Relaxed structures from a DFT study of O on P's site next to O on P's site in InP (F-43m)

They can include metastable forms and reference structures, such as a clean host or a free molecule. Learned potentials proposed many of the starting structures, and made any amorphous part.

A periodic cell (In128O2P126), relaxed in DD-r2SCAN (10.3% exact exchange):
256
Lattice="-11.784 11.784 11.784 11.784 -11.784 11.784 11.784 11.784 -11.784" pbc="T T T"
P 10.309 10.31 -7.369
In 5.895 5.896 -5.891
In 11.787 5.888 -5.89
In 17.67 5.888 -5.888
In 8.837 8.838 -5.892
In 14.727 8.831 -5.889
In 11.78 11.78 -5.891
In 8.831 14.728 -5.889
In 5.887 17.671 -5.888
P 7.366 4.42 -4.415
P 13.259 4.416 -4.413
P 4.419 7.367 -4.415
P 10.311 7.364 -4.417
P 16.19 7.357 -4.405
P 7.363 10.312 -4.417
P 13.255 10.309 -4.415
P 4.415 13.26 -4.413
P 10.308 13.256 -4.415
P 7.356 16.19 -4.405
In 17.67 2.941 -2.942
In 11.779 2.97 -2.918
In 8.836 5.896 -2.937
In 14.705 5.896 -2.918
In 5.896 8.837 -2.937
In 11.779 8.839 -2.937
In 2.97 11.779 -2.918
In 8.838 11.779 -2.937
In 5.896 14.706 -2.918
In 2.94 17.671 -2.942
P 7.367 1.49 -1.456
P 13.255 1.482 -1.465
P 4.411 4.412 -1.481
P 16.193 4.42 -1.465
P 1.489 7.368 -1.456
P 7.364 7.365 -1.458
P 10.31 10.311 -1.458
P 1.481 13.256 -1.465
P 4.419 16.194 -1.465
P 10.308 4.456 -1.43
P 13.219 7.367 -1.43
P 4.456 10.309 -1.43
P 7.367 13.22 -1.43
In 11.78 0.013 0.01
In 2.933 2.934 -0.017
In 20.614 2.935 -0.014
In 8.831 2.976 0.032
In 14.708 2.967 0.019
In 5.878 5.879 -0.003
In 17.662 5.895 0.01
In 2.975 8.831 0.032
In 8.837 8.838 0.019
In 14.699 8.844 0.032
In 0.013 11.781 0.01
In 2.967 14.709 0.019
In 8.844 14.7 0.032
In 5.895 17.663 0.01
In 2.935 20.615 -0.014
In 11.717 5.958 0.102
In 5.957 11.718 0.102
P 19.144 -1.468 1.47
P 4.405 1.456 1.455
P 10.302 1.488 1.488
P 16.194 1.481 1.468
P 22.088 1.47 1.469
P 1.456 4.405 1.455
P 13.227 4.448 1.498
P 19.145 4.416 1.467
P 7.348 4.453 1.512
P 4.453 7.348 1.512
P 16.188 7.373 1.488
P 1.487 10.302 1.488
P 13.222 10.327 1.512
P 4.448 13.228 1.498
P 10.327 13.223 1.512
P 1.48 16.195 1.468
P 7.373 16.188 1.488
P -1.469 19.144 1.47
P 4.416 19.146 1.467
P 1.47 22.088 1.469
P 10.23 7.445 1.633
P 7.444 10.231 1.633
In 11.785 -2.943 2.943
In 17.671 -2.936 2.946
In 2.94 -0.01 2.945
In 8.829 -0.003 2.946
In 14.709 0.023 2.946
In 20.611 0.004 2.946
In -0.01 2.94 2.945
In 5.877 2.923 2.926
In 17.652 2.966 2.946
In 2.923 5.878 2.926
In -0.003 8.83 2.946
In -2.943 11.786 2.943
In 0.023 14.71 2.946
In -2.937 17.672 2.946
In 2.966 17.652 2.946
In 0.004 20.612 2.946
In 11.72 3.01 2.97
In 14.665 5.955 2.97
In 3.01 11.721 2.97
In 5.955 14.665 2.97
In 8.636 6.017 3.089
In 6.017 8.636 3.089
In 11.658 9.04 3.089
In 9.039 11.658 3.089
O 7.028 7.028 4.195
O 10.647 10.648 4.195
P 7.364 -4.42 4.422
P 13.258 -4.414 4.421
P 4.417 -1.478 4.421
P 10.311 -1.472 4.422
P 16.19 -1.458 4.416
P 1.469 1.47 4.417
P 7.36 1.473 4.418
P 13.223 1.509 4.415
P 19.133 1.485 4.416
P -1.479 4.417 4.421
P 4.397 4.398 4.382
P 10.23 4.51 4.444
P 16.166 4.452 4.415
P -4.42 7.365 4.422
P 1.473 7.36 4.418
P 13.165 7.445 4.444
P 4.509 10.231 4.444
P -1.473 10.311 4.422
P 1.508 13.224 4.415
P 7.445 13.166 4.444
P -4.415 13.259 4.421
P -1.459 16.191 4.416
P 4.451 16.167 4.415
P 1.484 19.134 4.416
In 8.837 8.838 5.372
In 5.927 5.928 5.712
In 11.748 11.748 5.712
In 11.782 -5.888 5.891
In 8.837 -2.946 5.899
In 14.731 -2.939 5.895
In 5.892 -0.004 5.891
In 11.788 0.004 5.896
In 17.671 0.004 5.894
In 2.941 2.941 5.893
In 8.835 2.95 5.894
In 14.719 2.956 5.896
In -0.005 5.893 5.891
In -2.947 8.838 5.899
In 2.949 8.836 5.894
In -5.889 11.783 5.891
In 0.004 11.789 5.896
In -2.94 14.732 5.895
In 2.955 14.72 5.896
In 11.733 5.942 5.951
In 5.941 11.734 5.951
P 7.366 4.492 7.29
P 4.492 7.366 7.29
P 10.214 7.461 7.282
P 7.46 10.215 7.282
P 13.183 10.309 7.29
P 10.309 13.183 7.29
P 10.316 -4.416 7.374
P 7.359 -1.476 7.374
P 13.269 -1.465 7.379
P 4.424 1.478 7.361
P 10.312 1.478 7.365
P 1.477 4.425 7.361
P 13.244 4.432 7.359
P -1.477 7.36 7.374
P 16.197 7.363 7.365
P -4.417 10.316 7.374
P 1.477 10.313 7.365
P 4.431 13.244 7.359
P -1.465 13.27 7.379
P 7.362 16.198 7.365
In 8.833 -5.895 8.837
In 14.723 -5.893 8.836
In 5.879 -2.949 8.848
In 11.795 -2.943 8.848
In 2.952 0.001 8.836
In 8.841 0.003 8.837
In 0.001 2.952 8.836
In 5.903 2.996 8.787
In 11.788 2.951 8.842
In -2.95 5.88 8.848
In 2.995 5.904 8.787
In 8.853 5.946 8.795
In -5.895 8.834 8.837
In 0.002 8.842 8.837
In 11.729 8.822 8.795
In 5.945 8.854 8.795
In 8.822 11.73 8.795
In -2.944 11.796 8.848
In 2.951 11.789 8.842
In -5.894 14.724 8.836
P 10.311 -7.396 10.277
P 7.359 -4.422 10.316
P 4.401 -1.476 10.328
P 10.316 -1.47 10.316
P 1.48 1.48 10.303
P 7.364 1.503 10.277
P -1.476 4.402 10.328
P 4.433 4.433 10.294
P 10.3 4.436 10.285
P -4.423 7.359 10.316
P 1.503 7.365 10.277
P 7.367 7.368 10.307
P 13.239 7.375 10.285
P -7.396 10.311 10.277
P -1.47 10.316 10.316
P 4.435 10.301 10.285
P 10.307 10.308 10.307
P 7.374 13.24 10.285
In 11.774 -5.908 11.759
In 8.837 -2.946 11.783
In 0.013 0.013 11.781
In 5.901 0.016 11.759
In 2.958 2.958 11.767
In 8.844 2.957 11.769
In 0.016 5.902 11.759
In 5.9 5.901 11.78
In 11.786 5.889 11.77
In -2.947 8.838 11.783
In 2.956 8.845 11.77
In 8.837 8.838 11.782
In -5.909 11.774 11.759
In 5.888 11.787 11.77
In 11.774 11.775 11.781
P 10.311 -4.429 13.247
P 7.363 -1.463 13.247
P 4.435 1.487 13.239
P 1.486 4.435 13.239
P -1.464 7.364 13.247
P -4.43 10.312 13.247
P 10.313 1.476 13.251
P 7.371 4.422 13.253
P 4.421 7.371 13.253
P 1.475 10.314 13.251
In 8.834 -5.894 14.727
In 5.894 -2.938 14.73
In 2.968 0.014 14.71
In 0.013 2.968 14.71
In 5.901 2.951 14.729
In -2.939 5.894 14.73
In 2.951 5.902 14.729
In -5.895 8.835 14.727
P 4.418 -1.468 16.202
P 1.494 1.494 16.166
P -1.469 4.419 16.202
P 4.422 4.422 16.201
P 7.366 7.366 16.199
In 2.942 -2.944 17.678
In -2.945 2.942 17.678
In 2.95 2.951 17.677
P 4.413 1.467 19.145
P 1.467 4.414 19.145
In 2.896 -0.012 20.57
In -0.013 2.896 20.57
P 1.458 1.459 22.078

A periodic cell (In128O2P126, charge +2), relaxed in r2SCAN:
256
Lattice="-11.8135 11.8135 11.8135 11.8135 -11.8135 11.8135 11.8135 11.8135 -11.8135" pbc="T T T"
In 11.811 11.813 -11.806
In 11.827 8.861 -8.856
P 13.293 7.379 -7.377
P 10.325 10.324 -7.392
In 8.81 8.851 -5.958
In 5.914 5.903 -5.898
In 11.813 5.906 -5.899
In 17.7 5.902 -5.902
In 11.801 11.809 -5.908
In 8.848 14.752 -5.909
P 10.304 7.389 -4.46
P 7.382 4.434 -4.43
P 13.286 4.422 -4.42
P 19.188 4.427 -4.429
P 16.236 7.386 -4.426
P 7.366 10.32 -4.446
P 10.331 13.287 -4.429
P 7.383 16.239 -4.43
In 5.91 2.955 -2.952
In 8.861 5.911 -2.952
In 14.757 5.91 -2.951
In 5.854 8.851 -3.002
In 11.792 8.864 -2.971
In 8.849 11.805 -2.963
In 5.903 14.752 -2.965
In 2.962 17.723 -2.955
In 11.816 2.939 -2.941
In 17.707 2.947 -2.947
In 2.964 5.934 -2.932
P 1.486 1.475 -1.471
P 13.296 1.454 -1.454
P 19.197 1.478 -1.477
P 4.431 4.433 -1.479
P 10.336 4.425 -1.476
P 16.24 4.435 -1.477
P 1.474 7.38 -1.457
P 7.352 7.389 -1.508
P 13.274 7.39 -1.488
P 4.42 10.324 -1.488
P 10.332 10.345 -1.48
P 7.384 13.287 -1.481
P 4.433 16.235 -1.486
P 1.483 19.2 -1.479
In 5.918 -0.004 0.003
In 17.725 0.005 -0.005
In 8.871 2.939 0.004
In 20.667 2.947 0.013
In 2.958 2.958 0.008
In 14.764 2.961 0.001
In -0.005 5.902 0.02
In 5.914 5.906 0.001
In 11.809 5.911 -0.004
In 17.712 5.906 0.008
In 2.957 8.861 0.015
In 8.841 8.864 -0.021
In 14.758 8.857 -0.005
In 0.006 11.813 -0.001
In 5.904 11.809 -0.011
In 2.956 14.746 -0.022
In 0.018 17.715 -0.004
P 1.481 -1.474 1.476
P 13.338 -1.511 1.526
P 22.116 1.442 1.486
P 4.437 1.473 1.476
P 10.358 1.454 1.484
P 16.251 1.488 1.469
P 1.465 4.415 1.487
P 7.392 4.422 1.473
P 13.288 4.437 1.475
P -1.481 7.386 1.484
P 4.435 7.379 1.481
P 10.324 7.39 1.462
P 1.475 10.339 1.482
P 13.284 10.338 1.472
P 7.392 10.351 1.472
P -1.472 13.288 1.487
P 4.431 13.286 1.469
P 1.485 16.228 1.466
P -1.459 19.194 1.475
P 4.425 19.193 1.472
In 8.862 5.91 2.945
In 5.913 8.869 2.949
In 11.807 8.857 2.945
In 8.881 11.832 2.944
In 5.898 14.772 2.949
In 8.91 -0.052 2.955
In 20.622 -0.052 2.952
In 2.953 0.006 2.954
In 14.766 0.047 2.954
In -0.024 2.933 2.957
In 5.929 2.933 2.95
In 11.813 2.961 2.952
In 17.719 2.961 2.956
In -2.956 5.91 2.963
In 2.953 5.898 2.954
In 14.766 5.91 2.954
In -0.008 8.869 2.959
In 2.953 11.819 2.954
In 0.007 14.772 2.959
In -2.933 17.747 2.966
In 2.953 17.712 2.954
In 11.998 -3.038 3.063
O 13.559 -4.163 4.161
P 7.364 -4.433 4.433
P 10.412 -1.554 4.445
P 4.425 -1.474 4.432
P 16.194 -1.511 4.382
P 7.417 1.442 4.422
P 1.468 1.473 4.432
P 13.281 1.488 4.439
P 19.175 1.454 4.424
P -1.487 4.422 4.434
P 4.44 4.415 4.421
P 10.335 4.435 4.427
P 16.245 4.437 4.432
P -4.419 7.39 4.446
P 1.471 7.379 4.427
P 7.386 7.386 4.423
P 13.291 7.391 4.429
P 4.431 10.339 4.426
P 10.34 10.344 4.425
P -1.486 10.351 4.436
P 1.474 13.286 4.438
P 7.378 13.288 4.421
P -1.48 16.247 4.432
P 4.42 16.228 4.441
In 14.658 -3.038 5.722
In 2.947 -2.945 5.914
In 8.833 -2.947 5.89
In 5.908 0 5.9
In 11.807 0.005 5.913
In 17.7 -0.038 5.888
In 8.865 2.947 5.894
In 2.948 2.958 5.899
In 14.768 2.961 5.907
In -5.903 5.911 5.911
In -0.008 5.906 5.907
In 5.91 5.902 5.888
In 11.82 5.906 5.9
In -2.936 8.864 5.928
In 2.949 8.861 5.893
In 8.858 8.864 5.898
In -5.906 11.824 5.908
In 0.002 11.809 5.919
In 5.899 11.813 5.909
In 2.949 14.746 5.93
In 8.835 14.744 5.917
In -2.953 14.768 5.911
In 11.595 -6.107 6.125
P 16.162 -4.433 7.295
P 13.276 -1.554 7.308
P 13.322 -7.389 7.398
P 10.308 -4.396 7.412
P 1.471 -1.462 7.393
P 7.381 -1.474 7.385
P 4.419 1.475 7.379
P 10.336 1.478 7.384
P 16.236 1.454 7.362
P 1.475 4.433 7.386
P 7.384 4.427 7.376
P 13.293 4.435 7.385
P -7.369 7.39 7.396
P -1.447 7.389 7.416
P 4.432 7.38 7.365
P 10.345 7.396 7.375
P -4.427 10.345 7.388
P 1.485 10.324 7.395
P 7.384 10.339 7.383
P -1.478 13.287 7.389
P 4.421 13.256 7.418
In 14.765 -0.052 8.81
In 5.916 2.931 8.836
In 2.941 5.934 8.84
In 8.893 5.889 8.827
In 5.889 8.866 8.834
In 11.803 -8.883 8.885
In 8.826 -5.925 8.894
In 5.896 -2.949 8.859
In 11.83 -2.947 8.887
In 2.943 0.019 8.882
In 8.863 -0.001 8.857
In 11.826 2.947 8.855
In -0.004 2.955 8.86
In -2.955 5.911 8.859
In -5.886 8.864 8.879
In 0.051 8.851 8.91
In 11.823 8.864 8.862
In -2.944 11.805 8.871
In 2.954 11.762 8.911
In 8.856 11.812 8.864
P 10.335 -7.387 10.346
P 7.374 -4.418 10.346
P 4.424 -1.469 10.341
P 10.335 -1.474 10.339
P 13.298 1.442 10.303
P 7.381 1.476 10.339
P -1.477 4.434 10.338
P 4.397 4.424 10.324
P 10.344 4.427 10.337
P 7.411 7.417 10.309
P 10.337 10.339 10.336
P -7.379 10.351 10.328
P -4.425 13.287 10.336
P 1.482 1.522 10.373
P -4.399 7.389 10.368
P 1.556 7.381 10.426
P -1.46 10.32 10.354
P 4.443 10.26 10.414
In 6.124 5.706 11.596
In 8.861 -2.949 11.824
In -0.002 0.01 11.813
In 5.902 0.001 11.818
In 8.884 2.931 11.804
In -2.955 2.955 11.81
In -5.908 5.906 11.806
In -0.008 5.903 11.806
In -8.856 8.869 11.807
In 8.886 8.866 11.831
In 0.019 11.776 11.833
In 2.943 2.999 11.884
In -2.905 8.851 11.866
In 3.061 8.775 11.999
P 7.384 -7.378 13.294
P 4.428 -4.423 13.292
P 7.379 -1.469 13.296
P -1.442 1.522 13.297
P 4.419 1.485 13.301
P -4.428 4.433 13.289
P 7.397 4.424 13.323
P -4.419 10.324 13.3
P 7.306 10.26 13.277
P 1.547 4.605 13.362
P -1.388 7.381 13.371
O 4.16 7.65 13.56
In 5.721 8.775 14.659
In 5.912 -2.956 14.776
In 2.953 -0.017 14.767
In 8.838 0.019 14.777
In 0.069 2.999 14.757
In 5.836 2.999 14.777
In -2.975 5.934 14.756
In 2.953 6.294 14.767
In -5.922 8.861 14.763
P 4.435 -1.475 16.249
P 1.486 1.485 16.234
P 7.347 1.522 16.238
P -1.491 4.424 16.212
P 4.358 4.605 16.173
P 7.294 7.381 16.164
In 2.961 -2.956 17.726
In 0.004 0.001 17.716
In 2.963 2.999 17.651
P 1.482 -1.469 19.194
P -1.476 1.475 19.196
P 4.423 1.522 19.162
In 2.963 0.019 20.652

A periodic cell (In128O2P126), relaxed in r2SCAN:
256
Lattice="-11.8135 11.8135 11.8135 11.8135 -11.8135 11.8135 11.8135 11.8135 -11.8135" pbc="T T T"
P 10.335 10.335 -7.387
In 5.909 5.91 -5.906
In 11.817 5.903 -5.905
In 17.714 5.903 -5.903
In 8.859 8.86 -5.907
In 14.764 8.854 -5.904
In 11.81 11.81 -5.906
In 8.853 14.764 -5.904
In 5.902 17.715 -5.903
P 7.385 4.431 -4.426
P 13.292 4.427 -4.424
P 4.43 7.385 -4.426
P 10.337 7.382 -4.428
P 16.23 7.375 -4.416
P 7.382 10.338 -4.428
P 13.288 10.335 -4.426
P 4.427 13.293 -4.424
P 10.334 13.289 -4.426
P 7.375 16.231 -4.416
In 17.715 2.948 -2.949
In 11.808 2.977 -2.925
In 8.858 5.911 -2.944
In 14.742 5.911 -2.925
In 5.911 8.859 -2.945
In 11.808 8.861 -2.945
In 2.977 11.809 -2.925
In 8.861 11.809 -2.945
In 5.911 14.743 -2.925
In 2.948 17.715 -2.949
P 7.386 1.494 -1.459
P 13.289 1.485 -1.468
P 4.423 4.423 -1.483
P 16.234 4.431 -1.468
P 1.494 7.386 -1.459
P 7.383 7.383 -1.461
P 10.336 10.337 -1.461
P 1.485 13.289 -1.468
P 4.43 16.235 -1.469
P 10.333 4.467 -1.434
P 13.253 7.386 -1.434
P 4.466 10.334 -1.434
P 7.385 13.253 -1.434
In 11.81 0.013 0.01
In 2.94 2.941 -0.017
In 20.666 2.941 -0.016
In 8.853 2.984 0.033
In 14.746 2.974 0.018
In 5.893 5.894 -0.001
In 17.707 5.91 0.01
In 2.984 8.854 0.033
In 8.859 8.86 0.019
In 14.735 8.866 0.033
In 0.012 11.81 0.01
In 2.973 14.746 0.018
In 8.866 14.736 0.033
In 5.909 17.707 0.01
In 2.941 20.666 -0.016
In 11.748 5.972 0.101
In 5.971 11.749 0.101
P 19.192 -1.472 1.473
P 4.416 1.461 1.459
P 10.328 1.491 1.492
P 16.235 1.484 1.471
P 22.143 1.473 1.472
P 1.46 4.417 1.459
P 19.193 4.427 1.471
P 7.367 4.466 1.518
P 13.261 4.459 1.501
P 4.466 7.368 1.518
P 16.229 7.392 1.492
P 1.49 10.328 1.492
P 13.253 10.353 1.518
P 4.458 13.262 1.501
P 10.352 13.254 1.518
P 1.484 16.236 1.471
P 7.391 16.229 1.492
P -1.473 19.192 1.473
P 4.426 19.194 1.471
P 1.473 22.144 1.472
P 10.257 7.462 1.635
P 7.461 10.258 1.635
In 5.892 2.931 2.934
In 2.931 5.893 2.934
In 11.815 -2.95 2.95
In 17.715 -2.944 2.953
In 2.947 -0.01 2.952
In 8.851 -0.003 2.953
In 14.746 0.023 2.953
In 20.663 0.004 2.953
In -0.01 2.948 2.952
In 11.751 3.017 2.977
In 17.696 2.973 2.953
In 14.703 5.969 2.977
In -0.003 8.852 2.953
In -2.951 11.816 2.95
In 3.016 11.752 2.977
In 0.022 14.747 2.953
In 5.968 14.703 2.977
In -2.944 17.716 2.953
In 2.973 17.697 2.953
In 0.003 20.664 2.953
In 8.662 6.033 3.099
In 6.032 8.663 3.099
In 11.687 9.057 3.098
In 9.057 11.687 3.098
O 7.063 7.063 4.223
O 10.656 10.656 4.222
P 7.383 -4.431 4.433
P 13.291 -4.425 4.432
P 4.427 -1.482 4.432
P 10.336 -1.476 4.433
P 16.231 -1.462 4.427
P 1.473 1.474 4.428
P 7.378 1.477 4.429
P 13.257 1.512 4.426
P 19.182 1.488 4.427
P -1.482 4.428 4.432
P 4.41 4.411 4.394
P 16.208 4.462 4.426
P -4.431 7.383 4.433
P 1.476 7.379 4.429
P -1.477 10.337 4.433
P -4.426 13.292 4.432
P 1.511 13.258 4.426
P -1.463 16.232 4.427
P 4.462 16.208 4.426
P 1.488 19.182 4.427
P 10.258 4.519 4.455
P 13.201 7.461 4.455
P 4.518 10.259 4.455
P 7.461 13.201 4.455
In 8.859 8.86 5.371
In 5.945 5.945 5.729
In 11.774 11.775 5.729
In 11.812 -5.903 5.906
In 8.859 -2.953 5.914
In 14.768 -2.947 5.91
In 5.907 -0.004 5.906
In 11.818 0.004 5.91
In 17.716 0.004 5.909
In 2.949 2.95 5.907
In 8.857 2.956 5.909
In 14.757 2.963 5.911
In -0.005 5.907 5.906
In -2.954 8.86 5.914
In 2.956 8.858 5.909
In -5.903 11.813 5.906
In 0.003 11.819 5.91
In -2.948 14.769 5.91
In 2.962 14.757 5.911
In 11.764 5.956 5.967
In 5.955 11.765 5.967
P 7.385 4.503 7.309
P 4.502 7.386 7.309
P 10.237 7.482 7.292
P 7.482 10.238 7.292
P 13.216 10.334 7.309
P 10.334 13.217 7.309
P 10.342 -4.427 7.393
P 7.377 -1.48 7.393
P 13.302 -1.469 7.397
P 4.435 1.481 7.38
P 10.338 1.481 7.383
P 1.481 4.436 7.38
P 13.277 4.442 7.378
P -1.48 7.378 7.393
P 16.238 7.381 7.383
P -4.428 10.342 7.393
P 1.481 10.339 7.384
P -1.469 13.303 7.397
P 4.441 13.278 7.378
P 7.381 16.239 7.383
In 5.918 3.003 8.809
In 3.002 5.919 8.809
In 8.876 5.963 8.813
In 11.756 8.843 8.813
In 5.962 8.877 8.813
In 8.842 11.757 8.813
In 8.856 -5.909 8.859
In 14.76 -5.908 8.858
In 5.894 -2.956 8.871
In 11.825 -2.951 8.871
In 2.959 0.001 8.858
In 8.863 0.002 8.859
In 0.001 2.959 8.858
In 11.818 2.959 8.864
In -2.957 5.894 8.871
In -5.91 8.856 8.859
In 0.002 8.864 8.859
In -2.951 11.826 8.871
In 2.958 11.818 8.865
In -5.909 14.761 8.858
P 10.336 -7.414 10.303
P 7.377 -4.433 10.342
P 10.342 -1.473 10.342
P 1.483 1.483 10.33
P 7.383 1.507 10.303
P 4.443 4.444 10.32
P 10.326 4.449 10.31
P -4.434 7.378 10.342
P 1.507 7.383 10.303
P 7.386 7.387 10.331
P 13.271 7.393 10.31
P -7.415 10.337 10.303
P -1.474 10.342 10.342
P 4.448 10.327 10.31
P 10.333 10.333 10.331
P 7.393 13.271 10.31
P 4.412 -1.48 10.355
P -1.48 4.412 10.355
In 11.803 -5.923 11.788
In 8.859 -2.953 11.813
In 0.012 0.013 11.812
In 5.916 0.017 11.788
In 2.965 2.965 11.796
In 8.867 2.965 11.798
In 0.016 5.916 11.788
In 5.916 5.916 11.809
In 11.815 5.904 11.799
In -2.954 8.86 11.813
In 2.964 8.867 11.798
In 8.859 8.86 11.811
In -5.924 11.804 11.788
In 5.903 11.816 11.799
In 11.803 11.804 11.809
P 10.337 -4.44 13.28
P 7.382 -1.467 13.28
P 4.445 1.49 13.273
P 10.339 1.48 13.284
P 1.489 4.446 13.273
P 7.389 4.433 13.286
P -1.467 7.383 13.28
P 4.432 7.39 13.286
P -4.441 10.337 13.28
P 1.479 10.34 13.284
In 2.975 0.014 14.747
In 0.013 2.975 14.747
In 8.856 -5.909 14.764
In 5.909 -2.945 14.767
In 5.916 2.959 14.766
In -2.946 5.909 14.767
In 2.958 5.916 14.766
In -5.91 8.857 14.763
P 4.429 -1.472 16.243
P 1.495 1.496 16.207
P -1.473 4.43 16.243
P 4.432 4.433 16.241
P 7.384 7.385 16.24
In 2.95 -2.951 17.722
In -2.952 2.95 17.722
In 2.956 2.957 17.721
P 4.424 1.471 19.193
P 1.47 4.425 19.193
In 2.903 -0.012 20.622
In -0.013 2.904 20.622
P 1.462 1.462 22.133
